Relaxed structures from a DFT study of interstitial Cu at the perfect screw dislocation in Si (Fd-3m)

They can include metastable forms and reference structures, such as a clean host or a free molecule. Learned potentials proposed many of the starting structures, and made any amorphous part.

The defect in the dipole's cell (CuSi576, net moment 1 μB), relaxed in r2SCAN:
577
Lattice="20.3435 -18.8596 1.9249 19.8426 18.8596 -1.9245 0 0 15.3992" pbc="T T T"
Si 28.891 9.818 -0.963
Si 13.286 8.964 -0.684
Si 26.656 9.08 -0.743
Si 24.427 5.955 -0.558
Si 13.28 6.609 -0.623
Si 15.504 9.775 -0.552
Si 24.413 13.012 -0.58
Si 17.762 5.882 -0.466
Si 19.979 6.692 -0.461
Si 19.972 9.048 -0.499
Si 22.193 9.853 -0.545
Si 15.504 12.132 -0.517
Si 22.188 12.21 -0.49
Si 17.722 12.938 -0.446
Si 17.789 3.528 -0.328
Si 17.701 15.292 -0.314
Si 19.912 16.108 -0.294
Si 13.572 -0.453 0.049
Si 15.735 0.367 -0.031
Si 39.059 0.389 0.007
Si 19.849 18.46 -0.047
Si 5.596 0.441 0.081
Si 28.777 0.544 0.255
Si 24.63 -3.492 0.376
Si 13.507 -2.811 0.36
Si 5.486 2.785 0.36
Si 34.521 3.472 0.383
Si 26.872 -2.635 0.481
Si 32.301 2.65 0.501
Si 11.322 -3.701 0.642
Si 7.719 3.505 0.612
Si 11.309 -6.02 0.716
Si 7.712 5.879 0.711
Si 30.014 6.673 0.834
Si 29.148 -9.044 0.935
Si 29.149 -6.681 0.868
Si 30.022 9.032 0.913
Si 9.057 -6.684 1.039
Si 9.93 9.007 0.985
Si 9.928 6.645 1.058
Si 31.362 -5.904 1.197
Si 27.742 3.692 1.224
Si 27.761 6.01 1.155
Si 12.163 9.758 1.199
Si 25.545 9.853 1.231
Si 31.355 -3.529 1.294
Si 14.41 5.846 1.348
Si 25.545 12.217 1.295
Si 6.765 -2.663 1.376
Si 12.205 2.676 1.351
Si 16.631 6.649 1.436
Si 23.319 6.72 1.388
Si 16.625 9.006 1.389
Si 23.315 9.075 1.362
Si 18.845 9.812 1.427
Si 14.381 12.914 1.397
Si 4.545 -3.484 1.497
Si 33.584 -2.801 1.537
Si 25.543 2.841 1.481
Si 14.425 3.488 1.491
Si 21.1 5.916 1.47
Si 18.838 12.167 1.473
Si 21.056 12.973 1.46
Si 10.287 -0.55 1.603
Si 18.913 2.744 1.63
Si 21.122 3.561 1.6
Si 21.028 15.326 1.602
Si 33.467 -0.456 1.807
Si 25.48 0.49 1.785
Si 23.315 -0.343 1.881
Si 2.196 0.418 1.905
Si 12.406 0.353 1.883
Si 18.986 0.394 1.898
Si 35.693 0.362 1.907
Si 16.782 -0.427 1.952
Si 6.676 -0.339 2.028
Si 19.155 -16.119 2.178
Si 21.367 -15.305 2.202
Si 21.258 -3.553 2.227
Si 16.835 -2.78 2.188
Si 23.453 -2.693 2.245
Si 21.347 -12.95 2.334
Si 19.091 -6.7 2.344
Si 14.623 -3.587 2.29
Si 35.651 2.705 2.259
Si 4.36 3.573 2.287
Si 16.88 -12.219 2.371
Si 23.566 -12.15 2.413
Si 16.875 -9.861 2.423
Si 23.567 -9.792 2.449
Si 19.098 -9.057 2.385
Si 14.635 -5.942 2.42
Si 21.316 -5.905 2.363
Si 14.655 -13.024 2.458
Si 25.798 -6.635 2.53
Si 10.156 -2.773 2.51
Cu 25.807 -2.349 2.533
Si 31.139 3.471 2.543
Si 12.415 -9.088 2.618
Si 25.789 -8.991 2.589
Si 12.419 -6.74 2.628
Si 28.036 -5.889 2.742
Si 28.064 -3.531 2.654
Si 8.814 2.866 2.659
Si 31.144 5.84 2.684
Si 28.781 0.538 2.775
Si 8.711 0.56 2.932
Si 28.893 9.83 2.893
Si 7.936 -5.866 3.031
Si 32.511 -6.751 3.118
Si 28.886 2.848 3.061
Si 11.061 5.844 3.051
Si 26.659 6.719 3.142
Si 26.662 9.076 3.135
Si 7.948 -3.497 3.152
Si 30.261 -2.764 3.242
Si 11.063 3.479 3.186
Si 13.284 6.634 3.233
Si 13.279 8.996 3.172
Si 24.433 5.943 3.309
Si 19.969 9.04 3.349
Si 15.504 9.783 3.299
Si 22.19 9.845 3.304
Si 15.498 12.139 3.333
Si 24.409 13.001 3.259
Si 24.448 3.591 3.426
Si 17.755 5.874 3.383
Si 19.973 6.685 3.387
Si 22.186 12.201 3.358
Si 17.716 12.945 3.406
Si 34.714 -3.59 3.452
Si 3.395 -2.716 3.48
Si 15.564 2.7 3.472
Si 22.239 2.78 3.544
Si 17.778 3.518 3.518
Si 17.693 15.301 3.54
Si 36.925 -2.782 3.552
Si 19.904 16.112 3.561
Si 26.74 -0.368 3.659
Si 3.24 -0.376 3.82
Si 20.1 -0.394 3.85
Si 36.87 -0.429 3.78
Si 15.606 0.358 3.827
Si 22.287 0.431 3.814
Si 39.078 0.387 3.832
Si 19.829 18.461 3.827
Si 13.382 -0.459 3.93
Si 5.406 0.436 3.899
Si 32.487 0.357 3.854
Si 22.493 -16.093 4.1
Si 18.027 -15.344 4.136
Si 17.951 -3.568 4.129
Si 20.16 -2.745 4.12
Si 30.364 -0.542 4.136
Si 13.492 -2.803 4.208
Si 5.472 2.794 4.212
Si 34.512 3.488 4.244
Si 18.004 -12.988 4.275
Si 24.688 -12.934 4.341
Si 20.225 -12.181 4.269
Si 20.221 -9.824 4.312
Si 15.757 -6.727 4.333
Si 22.443 -6.668 4.316
Si 17.976 -5.923 4.261
Si 24.668 -3.535 4.322
Si 13.533 -12.246 4.429
Si 15.756 -9.084 4.364
Si 22.445 -9.026 4.361
Si 24.673 -5.885 4.421
Si 32.289 2.682 4.38
Si 26.912 -12.156 4.514
Si 13.537 -9.891 4.497
Si 26.914 -9.803 4.532
Si 11.26 -3.526 4.457
Si 7.658 3.681 4.499
Si 11.268 -5.9 4.552
Si 26.955 -2.713 4.55
Si 7.671 5.999 4.578
Si 29.157 -6.71 4.724
Si 30.015 6.648 4.676
Si 29.147 -9.064 4.786
Si 9.935 9.012 4.841
Si 30.018 9.013 4.756
Si 9.052 -6.667 4.897
Si 9.926 6.657 4.906
Si 31.404 -6.027 5.031
Si 27.799 5.88 5.017
Si 31.42 -3.707 5.106
Si 27.803 3.503 5.108
Si 12.161 9.772 5.077
Si 25.53 9.875 5.079
Si 25.531 12.228 5.149
Si 6.773 -2.696 5.197
Si 12.214 2.647 5.229
Si 14.409 5.832 5.195
Si 23.311 6.716 5.24
Si 16.626 9.003 5.237
Si 23.31 9.073 5.214
Si 4.551 -3.502 5.335
Si 25.572 2.776 5.341
Si 14.433 3.47 5.345
Si 21.093 5.914 5.32
Si 16.63 6.644 5.286
Si 18.847 9.811 5.275
Si 18.842 12.168 5.319
Si 14.383 12.914 5.257
Si 21.062 12.977 5.307
Si 33.601 -2.811 5.383
Si 21.114 3.559 5.448
Si 21.039 15.333 5.447
Si 8.691 0.529 5.453
Si 18.904 2.742 5.476
Si 25.68 0.426 5.618
Si 33.657 -0.452 5.686
Si 6.571 -0.373 5.733
Si 23.455 -0.367 5.739
Si 18.968 0.39 5.724
Si 16.779 -0.432 5.755
Si 2.194 0.416 5.804
Si 35.823 0.363 5.764
Si 12.301 0.322 5.877
Si 19.161 -16.123 6.022
Si 21.374 -15.315 6.047
Si 16.825 -2.783 6.029
Si 14.615 -3.594 6.135
Si 21.292 -3.531 6.071
Si 23.503 -2.7 6.134
Si 35.67 2.703 6.1
Si 4.357 3.571 6.144
Si 21.351 -12.96 6.183
Si 16.88 -12.212 6.223
Si 19.1 -9.051 6.237
Si 19.095 -6.694 6.197
Si 21.316 -5.888 6.212
Si 14.657 -13.015 6.319
Si 23.572 -12.161 6.264
Si 16.877 -9.854 6.275
Si 23.567 -9.807 6.3
Si 14.632 -5.949 6.261
Si 12.406 -9.091 6.44
Si 25.797 -9.037 6.441
Si 12.409 -6.733 6.429
Si 25.793 -6.681 6.387
Si 8.822 2.751 6.366
Si 31.117 3.48 6.424
Si 28.067 -3.589 6.535
Si 10.165 -2.884 6.503
Si 31.131 5.85 6.544
Si 28.028 -5.937 6.599
Si 30.354 -0.584 6.659
Si 28.89 9.814 6.736
Si 10.268 -0.579 6.781
Si 7.918 -5.862 6.889
Si 11.044 5.839 6.895
Si 26.651 6.724 6.943
Si 32.507 -6.732 7.017
Si 7.917 -3.497 7.031
Si 30.294 -2.893 6.964
Si 11.031 3.472 7.009
Si 13.286 8.963 7.017
Si 26.655 9.073 6.956
Si 28.907 2.753 7.058
Si 24.436 5.925 7.147
Si 13.28 6.608 7.077
Si 15.504 9.774 7.149
Si 24.412 13.012 7.12
Si 17.761 5.881 7.234
Si 19.978 6.69 7.239
Si 19.971 9.047 7.2
Si 22.192 9.853 7.154
Si 15.504 12.132 7.183
Si 22.187 12.21 7.21
Si 34.712 -3.591 7.308
Si 3.414 -2.718 7.322
Si 15.579 2.707 7.33
Si 24.449 3.567 7.266
Si 17.721 12.939 7.254
Si 36.92 -2.78 7.412
Si 22.235 2.771 7.385
Si 17.788 3.526 7.372
Si 17.701 15.293 7.386
Si 19.912 16.11 7.406
Si 32.39 0.32 7.56
Si 22.284 0.418 7.62
Si 13.571 -0.453 7.747
Si 3.37 -0.375 7.678
Si 20.079 -0.401 7.678
Si 26.663 -0.388 7.671
Si 36.869 -0.43 7.679
Si 15.734 0.366 7.668
Si 39.059 0.39 7.706
Si 19.848 18.461 7.652
Si 5.595 0.44 7.781
Si 22.487 -16.091 7.962
Si 18.037 -15.337 7.98
Si 17.945 -3.564 7.974
Si 20.156 -2.75 7.955
Si 28.774 0.53 7.972
Si 18.011 -12.984 8.122
Si 20.23 -12.179 8.114
Si 17.967 -5.92 8.11
Si 24.648 -3.51 8.106
Si 13.505 -2.812 8.059
Si 5.486 2.784 8.061
Si 34.521 3.471 8.082
Si 24.69 -12.935 8.202
Si 20.223 -9.824 8.16
Si 15.751 -9.082 8.214
Si 22.445 -9.022 8.207
Si 15.747 -6.724 8.184
Si 22.44 -6.666 8.16
Si 32.302 2.648 8.202
Si 13.522 -12.23 8.282
Si 13.523 -9.866 8.345
Si 24.663 -5.868 8.258
Si 11.32 -3.703 8.342
Si 26.867 -2.699 8.281
Si 7.718 3.503 8.313
Si 26.907 -12.14 8.417
Si 26.913 -9.793 8.416
Si 11.308 -6.022 8.415
Si 7.713 5.876 8.414
Si 30.013 6.67 8.535
Si 29.153 -9.064 8.646
Si 29.158 -6.707 8.584
Si 30.021 9.029 8.613
Si 9.056 -6.687 8.738
Si 9.933 8.999 8.694
Si 9.93 6.638 8.764
Si 31.367 -5.912 8.9
Si 27.747 3.684 8.926
Si 27.761 6.004 8.855
Si 12.165 9.754 8.901
Si 25.546 9.852 8.928
Si 31.373 -3.537 9.004
Si 14.409 5.845 9.048
Si 25.545 12.216 8.994
Si 6.764 -2.664 9.076
Si 12.204 2.675 9.052
Si 16.63 6.649 9.135
Si 23.32 6.715 9.081
Si 16.625 9.005 9.089
Si 23.316 9.072 9.058
Si 18.845 9.814 9.125
Si 14.383 12.913 9.099
Si 4.545 -3.485 9.197
Si 33.596 -2.803 9.241
Si 25.561 2.795 9.2
Si 14.424 3.487 9.191
Si 21.101 5.912 9.168
Si 18.837 12.168 9.172
Si 21.055 12.975 9.158
Si 10.286 -0.551 9.302
Si 18.913 2.741 9.329
Si 21.123 3.555 9.297
Si 21.028 15.328 9.302
Si 33.473 -0.457 9.507
Si 25.5 0.433 9.506
Si 23.335 -0.379 9.602
Si 2.196 0.419 9.605
Si 12.405 0.352 9.582
Si 18.986 0.39 9.596
Si 35.697 0.362 9.607
Si 16.781 -0.429 9.651
Si 6.676 -0.34 9.728
Si 19.155 -16.119 9.877
Si 21.367 -15.304 9.901
Si 21.281 -3.538 9.914
Si 16.833 -2.782 9.886
Si 21.347 -12.95 10.034
Si 19.091 -6.7 10.042
Si 14.621 -3.589 9.989
Si 23.491 -2.72 9.96
Si 35.653 2.706 9.958
Si 4.361 3.574 9.987
Si 16.879 -12.219 10.07
Si 23.566 -12.149 10.113
Si 16.875 -9.861 10.123
Si 23.567 -9.792 10.149
Si 19.097 -9.056 10.084
Si 14.634 -5.943 10.12
Si 21.309 -5.893 10.057
Si 14.655 -13.025 10.157
Si 25.793 -6.632 10.231
Si 10.156 -2.774 10.21
Si 31.151 3.483 10.245
Si 12.414 -9.09 10.318
Si 25.788 -8.987 10.291
Si 12.418 -6.742 10.327
Si 28.045 -3.503 10.314
Si 28.03 -5.872 10.43
Si 8.814 2.864 10.36
Si 31.15 5.848 10.385
Si 28.799 0.56 10.494
Si 8.711 0.558 10.633
Si 28.893 9.831 10.592
Si 7.936 -5.867 10.73
Si 32.514 -6.754 10.821
Si 28.902 2.867 10.767
Si 11.062 5.841 10.754
Si 26.66 6.721 10.84
Si 26.662 9.078 10.833
Si 7.948 -3.498 10.851
Si 30.254 -2.775 10.936
Si 11.063 3.476 10.888
Si 13.285 6.632 10.934
Si 13.28 8.995 10.874
Si 24.433 5.947 11.003
Si 19.968 9.042 11.046
Si 15.505 9.783 11
Si 22.19 9.848 10.998
Si 15.499 12.139 11.034
Si 24.409 13.002 10.958
Si 24.447 3.595 11.117
Si 17.755 5.874 11.081
Si 19.973 6.687 11.082
Si 22.186 12.203 11.054
Si 17.717 12.946 11.106
Si 34.72 -3.591 11.156
Si 3.395 -2.715 11.18
Si 15.563 2.7 11.171
Si 22.239 2.781 11.242
Si 17.777 3.518 11.216
Si 17.695 15.301 11.242
Si 36.929 -2.781 11.253
Si 19.906 16.113 11.262
Si 26.762 -0.335 11.387
Si 3.24 -0.376 11.52
Si 20.099 -0.395 11.549
Si 36.873 -0.428 11.481
Si 15.605 0.357 11.526
Si 22.286 0.431 11.509
Si 39.08 0.389 11.532
Si 19.829 18.462 11.528
Si 13.381 -0.46 11.63
Si 5.406 0.437 11.599
Si 32.496 0.358 11.552
Si 22.493 -16.092 11.8
Si 18.029 -15.342 11.835
Si 17.953 -3.567 11.826
Si 20.162 -2.747 11.805
Si 30.377 -0.548 11.827
Si 24.641 -3.483 11.949
Si 13.494 -2.803 11.908
Si 5.473 2.794 11.912
Si 34.517 3.49 11.944
Si 18.006 -12.986 11.974
Si 24.688 -12.932 12.04
Si 20.227 -12.178 11.968
Si 20.222 -9.82 12.011
Si 15.758 -6.725 12.033
Si 22.442 -6.656 12.008
Si 17.976 -5.921 11.96
Si 13.538 -12.241 12.128
Si 15.758 -9.082 12.063
Si 22.445 -9.016 12.058
Si 24.664 -5.846 12.109
Si 26.858 -2.655 12.081
Si 32.296 2.684 12.08
Si 26.911 -12.153 12.215
Si 13.539 -9.887 12.196
Si 26.913 -9.798 12.232
Si 11.261 -3.526 12.156
Si 7.658 3.682 12.199
Si 11.268 -5.9 12.252
Si 7.672 6 12.277
Si 29.151 -6.692 12.416
Si 30.019 6.656 12.376
Si 29.143 -9.051 12.483
Si 9.933 9.019 12.537
Si 30.021 9.019 12.456
Si 9.052 -6.666 12.597
Si 9.925 6.661 12.604
Si 31.403 -6.024 12.73
Si 27.802 5.894 12.718
Si 31.417 -3.704 12.803
Si 27.807 3.521 12.809
Si 12.161 9.775 12.776
Si 25.531 9.877 12.777
Si 25.532 12.23 12.848
Si 6.774 -2.696 12.896
Si 12.216 2.645 12.93
Si 14.41 5.832 12.895
Si 23.307 6.729 12.93
Si 16.627 9.003 12.937
Si 23.309 9.081 12.908
Si 4.552 -3.501 13.034
Si 25.567 2.822 13.042
Si 14.434 3.469 13.045
Si 21.091 5.923 13.014
Si 16.631 6.644 12.985
Si 18.849 9.811 12.974
Si 18.843 12.168 13.018
Si 14.383 12.916 12.956
Si 21.063 12.977 13.006
Si 33.6 -2.809 13.082
Si 21.109 3.57 13.139
Si 21.04 15.333 13.147
Si 8.691 0.529 13.154
Si 18.903 2.745 13.173
Si 25.673 0.488 13.308
Si 33.661 -0.45 13.387
Si 6.572 -0.373 13.432
Si 23.457 -0.345 13.438
Si 18.965 0.393 13.42
Si 16.778 -0.431 13.453
Si 2.195 0.417 13.504
Si 35.826 0.364 13.465
Si 12.303 0.321 13.577
Si 19.163 -16.121 13.722
Si 21.375 -15.312 13.747
Si 16.83 -2.781 13.728
Si 14.619 -3.593 13.836
Si 21.29 -3.522 13.765
Si 23.496 -2.685 13.801
Si 35.673 2.705 13.8
Si 4.357 3.573 13.842
Si 21.353 -12.956 13.882
Si 16.883 -12.209 13.923
Si 19.102 -9.047 13.936
Si 19.099 -6.69 13.896
Si 21.319 -5.879 13.909
Si 14.66 -13.012 14.018
Si 23.573 -12.155 13.963
Si 16.88 -9.852 13.975
Si 23.567 -9.798 13.997
Si 14.635 -5.947 13.961
Si 12.409 -9.087 14.139
Si 25.794 -9.017 14.135
Si 12.411 -6.73 14.129
Si 25.787 -6.653 14.074
Si 28.035 -3.524 14.11
Si 8.823 2.751 14.065
Si 31.123 3.487 14.121
Si 10.166 -2.883 14.203
Si 31.135 5.856 14.243
Si 28.016 -5.886 14.276
Si 30.356 -0.577 14.345
Si 10.268 -0.579 14.481
Si 7.919 -5.861 14.589
Si 30.269 -2.882 14.647
Si 11.044 5.841 14.592
Si 26.65 6.733 14.643
Si 32.505 -6.729 14.716
Si 7.918 -3.496 14.73
Si 11.031 3.474 14.707
Si 28.913 2.768 14.756
Si 34.708 -3.59 15.008
Si 3.415 -2.718 15.021
Si 15.581 2.708 15.031
Si 24.433 3.61 14.957
Si 36.918 -2.78 15.113
Si 22.227 2.796 15.076
Si 26.643 -0.313 15.338
Si 32.389 0.324 15.257
Si 22.273 0.448 15.304
Si 3.37 -0.375 15.378
Si 20.077 -0.39 15.376
Si 36.869 -0.43 15.38
Si 22.488 -16.09 15.661
Si 18.04 -15.336 15.68
Si 17.949 -3.56 15.677
Si 20.162 -2.74 15.652
Si 18.013 -12.981 15.822
Si 20.232 -12.176 15.814
Si 17.972 -5.917 15.81
Si 24.69 -12.931 15.899
Si 20.226 -9.82 15.859
Si 15.754 -9.079 15.914
Si 22.449 -9.016 15.906
Si 15.751 -6.721 15.884
Si 22.446 -6.657 15.857
Si 13.525 -12.226 15.981
Si 13.525 -9.862 16.044
Si 24.67 -5.853 15.96
Si 26.906 -12.134 16.112
Si 26.912 -9.783 16.108
